Relaxed structures: P-3m1 MgBe2N2(10-11) on P63/mmc WSe2(0001)

4 cells of MgBe2N2(10-11) on 7 of WSe2(0001), with [11-2-3] along [1-100]; the film is strained by +1.6% and −2.2% in the plane and +0.4% along its normal. The learned potential PET-MAD placed the film on the substrate, for up to three pairs of terminations. DFT then relaxed up to 6 Å on each side of the interface, with the rest of the substrate held and the rest of the film rigid, and the same atoms of each slab alone.

The interface (56 Be, 28 Mg, 56 N, 56 Se and 28 W atoms), relaxed in r2SCAN+rVV10:
224
Lattice="0 5.7146 0 -11.5476 -2.8573 0 0 0 53.76" pbc="T T F"
Se -9.892 -1.912 6.775
Se -11.541 0.946 6.775
Se -8.242 0.946 6.775
Se -4.942 0.946 6.775
Se -1.643 0.946 6.775
Se -6.592 3.803 6.775
Se -3.293 3.803 6.775
W -11.544 -0.959 8.438
W -8.245 -0.959 8.438
W -4.945 -0.959 8.438
W -9.894 1.898 8.438
W -6.595 1.898 8.438
W -3.296 1.898 8.438
W -1.646 4.755 8.438
Se -9.894 -1.912 10.099
Se -11.544 0.945 10.099
Se -8.245 0.945 10.099
Se -4.945 0.945 10.099
Se -1.646 0.945 10.099
Se -6.595 3.803 10.099
Se -3.296 3.802 10.099
Se -8.248 -0.952 13.415
Se -4.949 -0.952 13.415
Se -9.898 1.905 13.415
Se -6.599 1.905 13.415
Se -3.299 1.905 13.415
Se 0 1.905 13.415
Se -1.65 4.762 13.415
W -9.898 -1.905 15.081
W -8.248 0.952 15.081
W -4.949 0.952 15.081
W -1.65 0.952 15.081
W -6.599 3.81 15.081
W -3.299 3.81 15.081
W 0 3.81 15.081
Se -8.248 -0.952 16.747
Se -4.949 -0.952 16.747
Se -9.898 1.905 16.747
Se -6.599 1.905 16.747
Se -3.299 1.905 16.747
Se 0 1.905 16.747
Se -1.65 4.762 16.747
Se -9.898 -1.905 19.956
Se -8.248 0.952 19.956
Se -4.949 0.952 19.956
Se -1.65 0.952 19.956
Se -6.599 3.81 19.956
Se -3.299 3.81 19.956
Se 0 3.81 19.956
W -8.248 -0.952 21.623
W -4.949 -0.952 21.623
W -9.898 1.905 21.623
W -6.599 1.905 21.623
W -3.299 1.905 21.623
W 0 1.905 21.623
W -1.65 4.762 21.623
Se -9.898 -1.905 23.289
Se -8.248 0.952 23.289
Se -4.949 0.952 23.289
Se -1.65 0.952 23.289
Se -6.599 3.81 23.289
Se -3.299 3.81 23.289
Se 0 3.81 23.289
Se -9.914 -0.013 26.472
Se -6.615 -0.006 26.462
Se -3.306 0.003 26.466
Se -8.261 2.849 26.466
Se -4.956 2.86 26.464
Se -1.656 2.857 26.475
Se -0.009 5.709 26.474
W -8.262 -0.96 28.129
W -4.962 -0.945 28.122
W -9.908 1.89 28.131
W -6.606 1.899 28.121
W -3.31 1.908 28.129
W -0.013 1.898 28.14
W -1.662 4.763 28.134
Se -9.913 -0.014 29.806
Se -6.612 -0.002 29.793
Se -3.312 0.009 29.793
Se -8.248 2.837 29.779
Se -4.959 2.866 29.784
Se -1.668 2.861 29.802
Se -0.001 5.7 29.792
Be -2.501 0.685 32.541
Be -8.268 2.126 32.528
Be -11.164 2.833 32.511
Be -5.379 1.406 32.557
N -0.864 1.088 32.836
N -3.743 1.797 32.84
N -6.628 2.517 32.838
N -9.522 3.237 32.834
Mg -7.622 -1.241 32.918
Mg -10.509 -0.525 32.89
Mg -1.848 3.041 32.882
Mg -4.734 3.754 32.906
N -8.646 0.627 33.138
N -11.537 1.335 33.136
N -5.758 -0.093 33.153
N -2.876 4.901 33.151
Be -4.133 0.26 33.691
Be -7.026 0.983 33.685
Be -9.913 1.699 33.675
Be -1.246 5.262 33.681
Be -9.424 -2.152 34.596
Be -0.759 1.419 34.594
Be -3.639 2.131 34.601
Be -6.529 2.845 34.603
N -7.77 -1.747 35.128
N -10.658 -1.032 35.128
N -1.996 2.537 35.131
N -4.883 3.251 35.131
Mg -5.901 -0.571 35.269
Mg -8.793 0.145 35.265
Mg -0.13 3.713 35.262
Mg -3.012 4.426 35.267
N -1.144 -0.095 35.401
N -4.03 0.62 35.406
N -6.92 1.336 35.403
N -9.807 2.05 35.398
Be -11.049 -2.538 35.929
Be -2.384 1.032 35.932
Be -5.271 1.747 35.932
Be -8.162 2.463 35.929
Be -7.678 -1.431 36.872
Be -10.565 -0.717 36.872
Be -1.904 2.855 36.872
Be -4.791 3.569 36.872
N -6.029 -1.015 37.413
N -8.915 -0.301 37.413
N -0.255 3.271 37.413
N -3.142 3.985 37.413
Mg -4.162 0.164 37.54
Mg -7.048 0.878 37.54
Mg -9.935 1.592 37.54
Mg -1.275 5.164 37.54
N -10.955 -2.23 37.666
N -2.295 1.342 37.666
N -5.181 2.056 37.666
N -8.068 2.77 37.666
Be -9.307 -1.813 38.208
Be -0.646 1.758 38.208
Be -3.533 2.473 38.208
Be -6.42 3.187 38.208
Be -5.942 -0.705 39.152
Be -8.829 0.009 39.152
Be -0.169 3.581 39.152
Be -3.056 4.295 39.152
N -4.293 -0.289 39.694
N -7.18 0.425 39.694
N -10.067 1.139 39.694
N -1.406 4.711 39.694
Mg -11.087 -2.682 39.821
Mg -2.426 0.889 39.821
Mg -5.313 1.604 39.821
Mg -8.2 2.318 39.821
N -9.22 -1.504 39.947
N -0.559 2.068 39.947
N -3.446 2.782 39.947
N -6.333 3.496 39.947
Be -7.572 -1.087 40.488
Be -10.459 -0.373 40.488
Be -1.798 3.198 40.488
Be -4.685 3.913 40.488
Be -4.207 0.021 41.433
Be -7.094 0.735 41.433
Be -9.981 1.449 41.433
Be -1.32 5.021 41.433
N -2.558 0.437 41.975
N -5.445 1.151 41.975
N -8.332 1.865 41.975
N -11.219 2.58 41.975
Mg -9.352 -1.956 42.101
Mg -0.691 1.615 42.101
Mg -3.578 2.33 42.101
Mg -6.465 3.044 42.101
N -7.485 -0.778 42.227
N -10.372 -0.064 42.227
N -1.711 3.508 42.227
N -4.598 4.222 42.227
Be -5.836 -0.362 42.769
Be -8.723 0.353 42.769
Be -0.063 3.924 42.769
Be -2.949 4.639 42.769
Be -2.468 0.745 43.699
Be -5.355 1.46 43.699
Be -8.242 2.174 43.699
Be -11.129 2.889 43.699
N -0.821 1.157 44.219
N -3.708 1.871 44.219
N -6.595 2.586 44.219
N -9.482 3.3 44.219
Mg -7.613 -1.224 44.366
Mg -10.5 -0.509 44.366
Mg -1.839 3.062 44.366
Mg -4.726 3.777 44.366
N -5.745 -0.041 44.5
N -8.631 0.673 44.5
N -11.518 1.387 44.5
N -2.858 4.959 44.5
Be -4.096 0.366 45.034
Be -6.983 1.08 45.034
Be -9.87 1.794 45.034
Be -1.209 5.366 45.034
Be -9.381 -2.06 45.94
Be -0.721 1.512 45.94
Be -3.608 2.226 45.94
Be -6.495 2.94 45.94
N -7.754 -1.707 46.478
N -10.641 -0.992 46.478
N -1.98 2.579 46.478
N -4.867 3.294 46.478
Mg -5.89 -0.551 46.713
Mg -8.777 0.163 46.713
Mg -0.116 3.735 46.713
Mg -3.003 4.449 46.713
N -1.111 -0.024 46.792
N -3.998 0.69 46.792
N -6.885 1.404 46.792
N -9.772 2.119 46.792
Be -11.023 -2.489 47.088
Be -2.362 1.083 47.088
Be -5.249 1.797 47.088
Be -8.136 2.511 47.088

The strained slab of P-3m1 MgBe2N2(10-11) alone (56 Be, 28 Mg and 56 N atoms), relaxed in r2SCAN+rVV10:
140
Lattice="0 5.7146 0 -11.5476 -2.8573 0 0 0 28" pbc="T T F"
Be -2.504 0.696 6.722
Be -5.391 1.41 6.722
Be -8.278 2.124 6.722
Be -11.165 2.838 6.722
N -0.865 1.093 7.006
N -3.752 1.807 7.006
N -6.639 2.521 7.006
N -9.526 3.236 7.006
Mg -7.633 -1.24 7.095
Mg -10.52 -0.526 7.095
Mg -1.859 3.046 7.095
Mg -4.746 3.76 7.095
N -5.773 -0.089 7.321
N -8.659 0.626 7.321
N -11.546 1.34 7.321
N -2.886 4.912 7.321
Be -4.145 0.267 7.862
Be -7.032 0.982 7.862
Be -9.919 1.696 7.862
Be -1.258 5.268 7.862
Be -9.426 -2.151 8.78
Be -0.765 1.42 8.78
Be -3.652 2.135 8.78
Be -6.539 2.849 8.78
N -7.779 -1.744 9.307
N -10.665 -1.03 9.307
N -2.005 2.542 9.307
N -4.892 3.256 9.307
Mg -5.911 -0.566 9.448
Mg -8.798 0.148 9.448
Mg -0.137 3.72 9.448
Mg -3.024 4.434 9.448
N -1.154 -0.088 9.579
N -4.04 0.626 9.579
N -6.927 1.34 9.579
N -9.814 2.055 9.579
Be -11.055 -2.534 10.113
Be -2.394 1.037 10.113
Be -5.281 1.752 10.113
Be -8.168 2.466 10.113
Be -7.686 -1.426 11.051
Be -10.573 -0.712 11.051
Be -1.913 2.86 11.051
Be -4.8 3.574 11.051
N -6.037 -1.01 11.593
N -8.924 -0.296 11.593
N -0.263 3.276 11.593
N -3.15 3.99 11.593
Mg -4.17 0.168 11.719
Mg -7.057 0.883 11.719
Mg -9.944 1.597 11.719
Mg -1.283 5.168 11.719
N -10.964 -2.225 11.845
N -2.303 1.347 11.845
N -5.19 2.061 11.845
N -8.077 2.775 11.845
Be -9.316 -1.809 12.387
Be -0.655 1.763 12.387
Be -3.542 2.477 12.387
Be -6.429 3.192 12.387
Be -5.951 -0.7 13.332
Be -8.838 0.014 13.332
Be -0.177 3.586 13.332
Be -3.064 4.3 13.332
N -4.302 -0.284 13.873
N -7.189 0.43 13.873
N -10.076 1.144 13.873
N -1.415 4.716 13.873
Mg -11.096 -2.678 14
Mg -2.435 0.894 14
Mg -5.322 1.609 14
Mg -8.209 2.323 14
N -9.229 -1.499 14.126
N -0.568 2.072 14.126
N -3.455 2.787 14.126
N -6.342 3.501 14.126
Be -7.58 -1.083 14.668
Be -10.467 -0.368 14.668
Be -1.807 3.203 14.668
Be -4.694 3.917 14.668
Be -4.216 0.026 15.612
Be -7.103 0.74 15.612
Be -9.99 1.454 15.612
Be -1.329 5.026 15.612
N -2.567 0.441 16.154
N -5.454 1.156 16.154
N -8.341 1.87 16.154
N -11.227 2.584 16.154
Mg -9.36 -1.952 16.281
Mg -0.7 1.62 16.281
Mg -3.587 2.334 16.281
Mg -6.473 3.049 16.281
N -7.493 -0.773 16.407
N -10.38 -0.059 16.407
N -1.72 3.513 16.407
N -4.607 4.227 16.407
Be -5.845 -0.357 16.948
Be -8.732 0.357 16.948
Be -0.071 3.929 16.948
Be -2.958 4.643 16.948
Be -2.477 0.75 17.878
Be -5.364 1.465 17.878
Be -8.251 2.179 17.878
Be -11.138 2.893 17.878
N -0.83 1.162 18.398
N -3.717 1.876 18.398
N -6.604 2.59 18.398
N -9.491 3.305 18.398
Mg -7.622 -1.219 18.546
Mg -10.508 -0.505 18.546
Mg -1.848 3.067 18.546
Mg -4.735 3.781 18.546
N -5.753 -0.037 18.679
N -8.64 0.678 18.679
N -11.527 1.392 18.679
N -2.866 4.963 18.679
Be -4.105 0.37 19.214
Be -6.992 1.085 19.214
Be -9.879 1.799 19.214
Be -1.218 5.37 19.214
Be -9.39 -2.055 20.12
Be -0.729 1.516 20.12
Be -3.616 2.231 20.12
Be -6.503 2.945 20.12
N -7.763 -1.702 20.657
N -10.65 -0.988 20.657
N -1.989 2.584 20.657
N -4.876 3.298 20.657
Mg -5.899 -0.546 20.892
Mg -8.786 0.168 20.892
Mg -0.125 3.74 20.892
Mg -3.012 4.454 20.892
N -1.12 -0.02 20.971
N -4.007 0.694 20.971
N -6.894 1.409 20.971
N -9.781 2.123 20.971
Be -11.031 -2.484 21.267
Be -2.371 1.087 21.267
Be -5.258 1.802 21.267
Be -8.144 2.516 21.267
